Relaxed point defects in CsS12Zr14 (Cmmm)

Each is one defect in a periodic cell, named by the atoms that it adds and removes. Nearby atoms may have rearranged, and its site needn't be the most stable one. Unless it was free, the lattice is the bulk crystal's, which may come from another functional.

One interstitial He atom (Cs2HeS24Zr28), relaxed in r2SCAN with the lattice free:
55
Lattice="6.9405 0 0 6.9405 6.9898 0 -17.3511 -17.4745 23.3106" pbc="T T T"
Cs 0 0 0.004
Cs 3.47 3.495 0.005
He 6.94 3.495 0.02
S -1.735 -1.748 2.821
S 1.735 -1.748 2.821
S 5.206 1.748 2.821
S 8.675 1.748 2.821
Zr 0 0 3.897
Zr 3.47 0 3.86
Zr 3.47 3.495 3.897
Zr 6.94 3.495 3.865
S -1.732 -3.495 5.843
S 1.732 -3.495 5.843
S 1.739 0 5.842
S 5.201 0 5.842
Zr 0 -1.746 6.798
Zr 3.47 -1.749 6.798
Zr 3.47 1.749 6.798
Zr 6.94 1.746 6.798
S -5.205 -5.242 8.827
S -1.735 -5.242 8.827
S -1.735 -1.747 8.827
S 1.735 -1.747 8.827
Zr -6.94 -6.99 9.727
Zr -3.47 -6.99 9.725
Zr -3.47 -3.495 9.727
Zr 0 -3.495 9.724
Zr -8.675 -8.737 11.661
Zr -5.205 -8.737 11.661
Zr -5.205 -5.242 11.661
Zr -1.735 -5.242 11.661
Zr -6.94 -6.99 13.596
Zr -3.47 -6.99 13.598
Zr -3.47 -3.495 13.595
Zr 0 -3.495 13.598
S -8.676 -8.737 14.496
S -5.205 -8.737 14.496
S -5.205 -5.242 14.496
S -1.735 -5.242 14.496
Zr -10.411 -12.231 16.524
Zr -6.94 -12.233 16.524
Zr -6.94 -8.736 16.524
Zr -3.47 -8.739 16.524
S -8.671 -10.485 17.481
S -5.21 -10.485 17.481
S -5.202 -6.99 17.479
S -1.739 -6.99 17.479
Zr -13.881 -13.98 19.426
Zr -10.411 -10.485 19.425
Zr -10.411 -13.98 19.457
Zr -6.94 -10.485 19.463
S -12.145 -12.232 20.502
S -8.676 -12.232 20.502
S -5.205 -8.737 20.502
S -1.736 -8.737 20.502
